Relaxed structures from a DFT study of O on N's site at the threading edge (a-type) dislocation in GaN (P63mc)

They can include metastable forms and reference structures, such as a clean host or a free molecule. Learned potentials proposed many of the starting structures, and made any amorphous part.

The defect in the dipole's cell (Ga340N339O, charge +1), relaxed in r2SCAN:
680
Lattice="27.1054 0 -0.0001 1.511 27.6512 -0.0001 0 0 10.3674" pbc="T T T"
Ga 19.521 1.545 0.004
Ga 16.19 1.606 0.006
Ga 22.86 1.597 0.003
Ga 12.818 1.768 0.006
Ga 26.251 1.756 0.003
Ga 2.558 1.939 0.003
Ga 9.425 1.95 0.005
Ga 5.996 2.125 0.001
Ga 17.882 4.285 0.003
Ga 21.162 4.273 0.002
Ga 24.465 4.348 -0.001
Ga 14.593 4.379 0.002
Ga 4.123 4.736 0.003
Ga 7.866 4.753 0.005
Ga 19.522 7.005 0.003
Ga 22.719 7.028 0.001
Ga 16.334 7.067 0.003
Ga 13.166 7.203 0.001
Ga 10.043 7.397 0
Ga 17.973 9.797 0.009
Ga 21.074 9.764 0.006
Ga 24.165 9.843 0.004
Ga 14.907 9.932 0.008
Ga 27.196 10.038 0.002
Ga 11.893 10.124 0.006
Ga 19.518 12.532 0.013
Ga 22.579 12.558 0.007
Ga 16.486 12.672 0.013
Ga 25.593 12.753 0.001
Ga 13.496 12.887 0.009
Ga 10.523 13.118 0.005
Ga 4.452 13.262 0
Ga 7.513 13.282 0.002
Ga 21.038 15.254 0.01
Ga 18.021 15.381 0.024
Ga 24.033 15.449 0.004
Ga 15.063 15.653 0.015
Ga 12.07 15.857 0.011
Ga 2.899 15.97 0.002
Ga 9.042 16.01 0.007
Ga 5.969 16.052 0.003
Ga 16.681 18.413 0.025
Ga 13.669 18.604 0.018
Ga 1.287 18.684 0.002
Ga 10.608 18.745 0.011
Ga 4.384 18.794 0.004
Ga 7.503 18.814 0.007
Ga 18.551 21.145 0.046
Ga 15.444 21.311 0.029
Ga 26.599 21.357 0.008
Ga 2.692 21.497 0.003
Ga 9.103 21.545 0.008
Ga 12.289 21.456 0.013
Ga 5.9 21.561 0.004
Ga 21.043 23.666 0.028
Ga 17.496 23.91 0.022
Ga 24.575 23.93 0.008
Ga 14.117 24.095 0.014
Ga 27.972 24.118 0.004
Ga 10.795 24.236 0.008
Ga 4.208 24.252 0.003
Ga 7.505 24.291 0.005
Ga 19.347 26.481 0.009
Ga 22.723 26.483 0.005
Ga 15.933 26.664 0.011
Ga 26.15 26.672 0.005
Ga 12.545 26.847 0.009
Ga 2.452 26.852 0.004
Ga 5.838 27 0.003
Ga 9.173 26.998 0.005
Ga 19.57 17.988 0.072
N 24.169 9.854 1.947
N 27.21 10.05 1.944
N 3.034 10.375 1.925
N 8.943 10.416 1.928
N 5.988 10.649 1.902
N 19.524 12.556 1.947
N 22.571 12.577 1.94
N 25.581 12.772 1.94
N 1.434 13.066 1.937
N 10.533 13.133 1.944
N 4.437 13.292 1.931
N 7.526 13.312 1.933
N 21.034 15.29 1.928
N 24.021 15.468 1.934
N 26.973 15.782 1.939
N 2.886 15.989 1.94
N 9.057 16.03 1.946
N 5.969 16.067 1.943
N 22.481 18.125 1.91
N 25.368 18.498 1.93
N 1.29 18.696 1.943
N 4.385 18.802 1.947
N 23.488 21.171 1.922
N 19.521 1.522 1.97
N 16.194 1.58 1.972
N 22.857 1.567 1.969
N 12.819 1.742 1.971
N 26.251 1.725 1.967
N 2.562 1.912 1.97
N 9.422 1.925 1.973
N 5.996 2.089 1.978
N 17.882 4.271 1.965
N 21.164 4.257 1.963
N 24.471 4.33 1.963
N 14.588 4.365 1.966
N 0.73 4.493 1.966
N 11.244 4.532 1.969
N 4.169 4.707 1.974
N 7.819 4.726 1.977
N 19.524 7.003 1.958
N 22.732 7.025 1.957
N 16.323 7.068 1.96
N 25.954 7.14 1.956
N 13.122 7.208 1.961
N 2.092 7.358 1.954
N 9.893 7.41 1.957
N 5.212 7.795 1.953
N 6.78 7.805 1.954
N 17.977 9.81 1.953
N 21.076 9.774 1.95
N 14.906 9.949 1.955
N 11.878 10.142 1.951
N 16.501 12.699 1.954
N 13.509 12.912 1.954
N 18.042 15.425 1.956
N 15.081 15.681 1.959
N 12.086 15.878 1.953
N 19.567 18.102 1.951
N 16.687 18.437 1.967
N 13.677 18.621 1.961
N 7.509 18.821 1.951
N 10.618 18.757 1.955
N 18.551 21.142 1.964
N 15.463 21.302 1.982
N 26.606 21.349 1.958
N 2.693 21.488 1.955
N 9.108 21.54 1.961
N 12.299 21.451 1.966
N 5.903 21.554 1.957
N 21.029 23.622 1.996
N 17.504 23.879 1.985
N 24.571 23.9 1.971
N 14.125 24.066 1.974
N 27.969 24.088 1.963
N 4.205 24.229 1.964
N 10.802 24.215 1.969
N 7.507 24.273 1.966
N 19.35 26.449 1.98
N 22.715 26.45 1.976
N 15.939 26.631 1.975
N 26.145 26.635 1.969
N 2.448 26.818 1.967
N 12.551 26.816 1.972
N 5.834 26.972 1.97
N 9.179 26.971 1.972
Ga 19.91 19.941 2.484
Ga 22.149 19.958 2.459
Ga 17.851 0.668 2.598
Ga 21.193 0.666 2.596
Ga 14.471 0.825 2.6
Ga 24.589 0.824 2.596
Ga 0.892 1.004 2.597
Ga 11.082 1.006 2.6
Ga 4.31 1.175 2.595
Ga 7.68 1.176 2.596
Ga 16.218 3.432 2.597
Ga 19.52 3.374 2.597
Ga 22.831 3.417 2.595
Ga 12.881 3.585 2.598
Ga 26.187 3.564 2.595
Ga 2.485 3.752 2.599
Ga 9.498 3.769 2.601
Ga 5.996 3.969 2.601
Ga 17.908 6.115 2.598
Ga 21.135 6.1 2.596
Ga 14.685 6.21 2.597
Ga 24.374 6.171 2.594
Ga 0.529 6.329 2.593
Ga 11.449 6.374 2.596
Ga 3.819 6.531 2.594
Ga 8.174 6.552 2.597
Ga 19.519 8.84 2.6
Ga 16.4 8.908 2.602
Ga 22.65 8.861 2.598
Ga 25.758 8.975 2.597
Ga 13.322 9.05 2.602
Ga 1.701 9.183 2.598
Ga 10.29 9.242 2.601
Ga 4.611 9.551 2.591
Ga 7.377 9.568 2.592
Ga 17.977 11.638 2.603
Ga 21.057 11.598 2.599
Ga 24.133 11.682 2.595
Ga 14.94 11.79 2.604
Ga 27.154 11.89 2.593
Ga 11.943 11.991 2.599
Ga 3.008 12.194 2.592
Ga 8.971 12.236 2.596
Ga 5.987 12.403 2.593
Ga 19.51 14.366 2.602
Ga 22.577 14.389 2.592
Ga 16.49 14.527 2.609
Ga 25.587 14.6 2.59
Ga 13.517 14.758 2.602
Ga 1.44 14.895 2.591
Ga 10.525 14.963 2.599
Ga 4.447 15.095 2.595
Ga 7.505 15.115 2.597
Ga 21.042 17.078 2.586
Ga 18.04 17.238 2.621
Ga 24.024 17.288 2.573
Ga 15.115 17.525 2.609
Ga 26.945 17.617 2.587
Ga 12.104 17.713 2.603
Ga 2.867 17.81 2.593
Ga 5.953 17.887 2.596
Ga 9.047 17.852 2.599
Ga 16.947 20.257 2.63
Ga 25.108 20.314 2.582
Ga 1.14 20.519 2.592
Ga 13.83 20.452 2.609
Ga 4.317 20.628 2.593
Ga 7.502 20.649 2.596
Ga 10.677 20.587 2.6
Ga 19.15 22.912 2.606
Ga 22.923 22.931 2.585
Ga 15.744 23.126 2.603
Ga 26.336 23.165 2.588
Ga 2.574 23.317 2.591
Ga 12.42 23.283 2.6
Ga 5.868 23.387 2.594
Ga 9.139 23.375 2.597
Ga 21.033 25.538 2.596
Ga 17.595 25.719 2.604
Ga 24.48 25.732 2.596
Ga 14.198 25.901 2.602
Ga 27.895 25.919 2.595
Ga 4.173 26.068 2.595
Ga 7.506 26.116 2.596
Ga 10.832 26.057 2.598
N 21.128 6.106 4.549
N 14.711 6.21 4.55
N 24.348 6.176 4.547
N 0.448 6.321 4.543
N 11.535 6.36 4.546
N 3.562 6.489 4.523
N 8.438 6.509 4.525
N 19.515 8.836 4.544
N 16.403 8.899 4.545
N 22.643 8.857 4.541
N 13.341 9.037 4.543
N 25.741 8.964 4.537
N 1.662 9.164 4.532
N 10.333 9.22 4.537
N 4.539 9.537 4.503
N 7.453 9.553 4.505
N 17.967 11.625 4.542
N 21.056 11.588 4.538
N 24.141 11.668 4.533
N 14.937 11.777 4.545
N 27.159 11.877 4.533
N 11.942 11.974 4.543
N 3.004 12.19 4.524
N 8.979 12.231 4.528
N 5.989 12.369 4.513
N 19.499 14.342 4.534
N 22.588 14.364 4.524
N 16.492 14.524 4.547
N 25.593 14.592 4.528
N 13.517 14.744 4.548
N 1.445 14.887 4.53
N 10.522 14.954 4.54
N 4.453 15.08 4.529
N 7.5 15.1 4.532
N 21.033 17.003 4.503
N 23.999 17.284 4.507
N 26.923 17.611 4.533
N 2.859 17.804 4.537
N 9.048 17.844 4.544
N 5.95 17.882 4.54
N 20.256 19.856 4.548
N 21.822 19.866 4.534
N 24.945 20.306 4.541
N 28.19 20.52 4.548
N 4.3 20.632 4.548
N 17.847 0.687 4.566
N 21.196 0.689 4.563
N 14.473 0.844 4.564
N 24.586 0.85 4.56
N 0.889 1.031 4.561
N 11.085 1.027 4.564
N 4.314 1.207 4.566
N 7.676 1.206 4.567
N 16.218 3.446 4.558
N 19.519 3.388 4.558
N 22.828 3.436 4.556
N 12.89 3.598 4.559
N 26.177 3.583 4.556
N 2.471 3.766 4.563
N 9.513 3.779 4.566
N 5.997 4.028 4.577
N 17.912 6.119 4.551
N 18.088 17.246 4.554
N 15.15 17.517 4.557
N 12.118 17.705 4.551
N 17.138 20.253 4.59
N 13.898 20.448 4.567
N 10.699 20.587 4.556
N 7.503 20.652 4.55
N 19.207 22.923 4.583
N 22.865 22.957 4.558
N 15.778 23.131 4.571
N 26.306 23.176 4.555
N 2.562 23.332 4.554
N 12.435 23.293 4.564
N 5.865 23.401 4.555
N 9.143 23.386 4.558
N 21.032 25.567 4.574
N 17.604 25.729 4.573
N 24.471 25.753 4.564
N 14.205 25.918 4.567
N 27.888 25.942 4.559
N 4.174 26.093 4.56
N 7.506 26.135 4.56
N 10.832 26.078 4.564
Ga 4.885 7.713 5.087
Ga 7.111 7.728 5.09
Ga 22.423 18.106 5.136
Ga 19.521 1.547 5.188
Ga 16.189 1.607 5.189
Ga 22.861 1.598 5.187
Ga 12.819 1.766 5.19
Ga 26.25 1.754 5.187
Ga 2.558 1.937 5.187
Ga 9.426 1.948 5.189
Ga 5.996 2.124 5.185
Ga 17.882 4.285 5.187
Ga 21.162 4.274 5.186
Ga 24.466 4.349 5.183
Ga 14.593 4.38 5.185
Ga 0.712 4.507 5.18
Ga 11.263 4.542 5.182
Ga 4.123 4.735 5.187
Ga 7.867 4.753 5.189
Ga 19.522 7.005 5.187
Ga 22.72 7.028 5.185
Ga 16.334 7.068 5.187
Ga 25.911 7.14 5.181
Ga 13.167 7.204 5.184
Ga 1.946 7.349 5.181
Ga 10.043 7.398 5.184
Ga 17.972 9.797 5.192
Ga 21.074 9.763 5.189
Ga 24.166 9.842 5.187
Ga 14.909 9.937 5.191
Ga 27.196 10.039 5.185
Ga 11.895 10.126 5.19
Ga 3.013 10.373 5.18
Ga 8.968 10.412 5.183
Ga 5.99 10.572 5.169
Ga 19.518 12.53 5.194
Ga 22.581 12.553 5.188
Ga 16.494 12.684 5.195
Ga 25.591 12.757 5.183
Ga 13.499 12.891 5.193
Ga 1.445 13.054 5.183
Ga 10.525 13.12 5.189
Ga 4.452 13.263 5.184
Ga 7.514 13.283 5.186
Ga 21.04 15.24 5.188
Ga 18.053 15.41 5.196
Ga 24.023 15.457 5.175
Ga 15.075 15.659 5.199
Ga 26.983 15.765 5.182
Ga 12.077 15.859 5.195
Ga 2.897 15.971 5.185
Ga 9.045 16.011 5.191
Ga 5.969 16.053 5.187
Ga 19.657 18.1 5.178
Ga 16.728 18.415 5.213
Ga 25.334 18.479 5.18
Ga 13.695 18.603 5.201
Ga 1.277 18.683 5.185
Ga 10.619 18.745 5.195
Ga 4.38 18.794 5.188
Ga 7.506 18.814 5.191
Ga 18.875 21.101 5.203
Ga 23.218 21.136 5.152
Ga 15.561 21.294 5.19
Ga 26.518 21.341 5.167
Ga 2.666 21.493 5.184
Ga 9.113 21.543 5.191
Ga 12.328 21.45 5.194
Ga 5.896 21.559 5.187
Ga 21.037 23.696 5.195
Ga 17.522 23.89 5.2
Ga 24.556 23.915 5.188
Ga 14.134 24.081 5.196
Ga 27.96 24.107 5.186
Ga 4.203 24.248 5.186
Ga 10.802 24.231 5.192
Ga 7.506 24.288 5.189
Ga 19.347 26.487 5.191
Ga 22.723 26.49 5.189
Ga 15.938 26.658 5.194
Ga 26.146 26.666 5.189
Ga 2.449 26.847 5.187
Ga 12.549 26.841 5.192
Ga 5.837 26.998 5.187
Ga 9.174 26.995 5.189
N 17.882 4.27 7.148
N 21.164 4.256 7.147
N 24.471 4.329 7.147
N 0.73 4.492 7.149
N 19.524 7.001 7.142
N 22.732 7.023 7.141
N 16.323 7.067 7.144
N 25.954 7.139 7.14
N 13.122 7.208 7.145
N 2.092 7.358 7.137
N 9.894 7.41 7.141
N 5.212 7.795 7.136
N 6.78 7.806 7.138
N 17.976 9.808 7.137
N 21.076 9.77 7.133
N 24.17 9.851 7.13
N 14.907 9.95 7.138
N 11.879 10.143 7.135
N 27.209 10.05 7.127
N 3.034 10.375 7.109
N 8.944 10.416 7.112
N 5.988 10.649 7.086
N 19.524 12.548 7.13
N 22.573 12.568 7.123
N 16.505 12.701 7.136
N 25.579 12.771 7.122
N 13.511 12.914 7.137
N 1.433 13.067 7.121
N 10.534 13.134 7.128
N 4.437 13.293 7.114
N 7.527 13.313 7.117
N 21.036 15.263 7.113
N 18.056 15.425 7.13
N 24.017 15.462 7.109
N 15.088 15.685 7.143
N 26.968 15.784 7.123
N 12.09 15.879 7.137
N 2.884 15.99 7.123
N 9.058 16.03 7.13
N 5.969 16.068 7.126
N 19.62 18.096 7.124
N 22.458 18.079 7.057
N 25.348 18.5 7.123
N 13.69 18.621 7.144
N 1.283 18.698 7.126
N 4.383 18.802 7.131
N 7.51 18.821 7.134
N 10.623 18.757 7.138
N 23.408 21.168 7.083
N 15.496 21.307 7.139
N 26.599 21.358 7.116
N 2.691 21.49 7.134
N 9.112 21.54 7.143
N 12.311 21.451 7.145
N 5.903 21.554 7.139
N 27.968 24.087 7.146
N 4.205 24.228 7.147
N 7.508 24.272 7.149
N 19.521 1.52 7.153
N 16.194 1.578 7.155
N 22.856 1.566 7.153
N 12.821 1.739 7.155
N 26.251 1.723 7.151
N 2.562 1.911 7.154
N 9.423 1.925 7.156
N 5.996 2.089 7.161
N 14.588 4.364 7.15
N 11.245 4.531 7.153
N 4.169 4.707 7.158
N 7.819 4.725 7.16
N 16.713 18.436 7.154
N 18.732 21.112 7.167
N 21.034 23.622 7.18
N 17.521 23.855 7.169
N 24.562 23.887 7.154
N 14.131 24.061 7.157
N 10.805 24.213 7.152
N 19.352 26.446 7.164
N 22.715 26.449 7.161
N 15.943 26.625 7.159
N 26.143 26.631 7.152
N 2.448 26.817 7.15
N 12.553 26.814 7.155
N 5.834 26.971 7.154
N 9.18 26.971 7.155
Ga 17.851 0.666 7.782
Ga 21.194 0.666 7.78
Ga 14.473 0.821 7.783
Ga 24.588 0.822 7.78
Ga 0.892 1.004 7.78
Ga 11.083 1.005 7.783
Ga 4.31 1.175 7.778
Ga 7.68 1.176 7.779
Ga 16.218 3.431 7.781
Ga 19.52 3.373 7.78
Ga 22.831 3.416 7.779
Ga 12.882 3.584 7.781
Ga 26.186 3.563 7.779
Ga 2.485 3.752 7.783
Ga 9.499 3.769 7.785
Ga 5.996 3.968 7.784
Ga 17.908 6.114 7.781
Ga 21.135 6.099 7.78
Ga 14.685 6.21 7.781
Ga 24.374 6.17 7.778
Ga 0.53 6.329 7.777
Ga 11.449 6.373 7.779
Ga 3.819 6.531 7.778
Ga 8.175 6.552 7.78
Ga 19.519 8.838 7.784
Ga 16.399 8.907 7.786
Ga 22.65 8.859 7.782
Ga 25.759 8.973 7.781
Ga 13.322 9.051 7.785
Ga 1.701 9.183 7.781
Ga 10.29 9.243 7.784
Ga 4.611 9.552 7.774
Ga 7.377 9.568 7.775
Ga 17.975 11.634 7.788
Ga 21.058 11.593 7.783
Ga 24.135 11.677 7.78
Ga 14.942 11.791 7.786
Ga 27.154 11.89 7.776
Ga 11.944 11.992 7.783
Ga 3.007 12.195 7.776
Ga 8.972 12.237 7.779
Ga 5.987 12.404 7.777
Ga 19.507 14.35 7.791
Ga 22.583 14.371 7.78
Ga 16.494 14.527 7.789
Ga 25.589 14.596 7.774
Ga 13.52 14.76 7.787
Ga 1.439 14.896 7.775
Ga 10.527 14.965 7.783
Ga 4.446 15.095 7.779
Ga 7.506 15.116 7.781
Ga 21.05 17.022 7.785
Ga 18.046 17.217 7.803
Ga 24.034 17.256 7.776
Ga 15.122 17.525 7.797
Ga 26.943 17.618 7.776
Ga 12.11 17.715 7.786
Ga 2.864 17.811 7.778
Ga 5.953 17.888 7.779
Ga 9.049 17.853 7.782
Ga 22.451 19.772 7.829
Ga 16.938 20.261 7.8
Ga 25.147 20.329 7.776
Ga 1.142 20.522 7.771
Ga 13.84 20.454 7.783
Ga 4.317 20.629 7.775
Ga 7.504 20.649 7.778
Ga 10.682 20.587 7.781
Ga 19.175 22.927 7.812
Ga 22.912 22.942 7.791
Ga 15.748 23.129 7.791
Ga 26.338 23.171 7.775
Ga 2.575 23.317 7.775
Ga 12.422 23.283 7.783
Ga 5.869 23.387 7.777
Ga 9.14 23.374 7.78
Ga 21.035 25.541 7.784
Ga 17.599 25.71 7.782
Ga 24.479 25.728 7.778
Ga 14.199 25.899 7.784
Ga 27.895 25.919 7.778
Ga 4.173 26.068 7.778
Ga 7.506 26.115 7.779
Ga 10.833 26.056 7.781
Ga 19.744 19.764 7.934
N 22.265 19.839 9.617
N 17.848 0.682 9.75
N 21.194 0.684 9.748
N 14.472 0.847 9.746
N 24.587 0.853 9.742
N 0.89 1.035 9.744
N 11.084 1.031 9.747
N 4.315 1.209 9.749
N 16.219 3.445 9.742
N 19.519 3.386 9.741
N 22.827 3.435 9.74
N 12.89 3.599 9.742
N 26.177 3.584 9.739
N 2.471 3.768 9.747
N 9.513 3.78 9.749
N 17.913 6.119 9.734
N 21.128 6.106 9.733
N 14.711 6.21 9.734
N 24.348 6.176 9.73
N 0.447 6.321 9.726
N 11.534 6.36 9.73
N 3.562 6.489 9.706
N 8.438 6.509 9.709
N 19.516 8.836 9.728
N 16.403 8.898 9.729
N 22.643 8.857 9.725
N 13.339 9.034 9.727
N 25.74 8.964 9.721
N 1.663 9.163 9.716
N 10.332 9.219 9.721
N 4.539 9.536 9.686
N 7.453 9.552 9.688
N 17.967 11.625 9.726
N 21.055 11.59 9.722
N 24.138 11.67 9.718
N 14.931 11.77 9.727
N 27.16 11.874 9.716
N 11.939 11.971 9.726
N 3.004 12.189 9.707
N 8.977 12.23 9.711
N 5.989 12.368 9.697
N 19.495 14.348 9.721
N 22.584 14.372 9.71
N 16.471 14.503 9.726
N 25.598 14.583 9.711
N 13.507 14.738 9.73
N 1.448 14.884 9.714
N 10.517 14.952 9.723
N 4.454 15.078 9.712
N 7.498 15.098 9.715
N 21.02 17.043 9.696
N 18.018 17.197 9.724
N 24.013 17.26 9.698
N 15.114 17.508 9.739
N 26.939 17.604 9.715
N 12.101 17.701 9.732
N 2.866 17.801 9.72
N 9.042 17.842 9.726
N 5.95 17.88 9.722
O 19.571 19.731 9.746
N 16.922 20.268 9.745
N 25.106 20.328 9.721
N 13.827 20.45 9.74
N 1.134 20.523 9.725
N 4.314 20.632 9.729
N 10.675 20.586 9.736
N 7.5 20.652 9.732
N 26.329 23.186 9.741
N 2.571 23.336 9.738
N 12.423 23.298 9.748
N 5.867 23.403 9.738
N 9.139 23.388 9.741
N 17.599 25.735 9.75
N 24.478 25.761 9.744
N 14.199 25.927 9.748
N 27.893 25.951 9.741
N 4.176 26.097 9.743
N 7.506 26.138 9.744
N 10.829 26.082 9.747
N 7.675 1.208 9.75
N 5.996 4.029 9.76
N 19.169 22.893 9.776
N 22.9 22.96 9.754
N 15.75 23.14 9.759
N 21.029 25.545 9.761
Ga 4.885 7.712 10.271
Ga 7.111 7.728 10.273
Ga 23.392 21.152 10.345
Ga 0.712 4.508 10.364
Ga 11.263 4.542 10.366
Ga 25.91 7.14 10.365
Ga 1.946 7.349 10.365
Ga 3.013 10.372 10.364
Ga 8.968 10.412 10.366
Ga 5.99 10.571 10.353
Ga 1.446 13.052 10.366
Ga 26.987 15.762 10.366
Ga 22.441 18.116 10.366
Ga 25.351 18.481 10.358
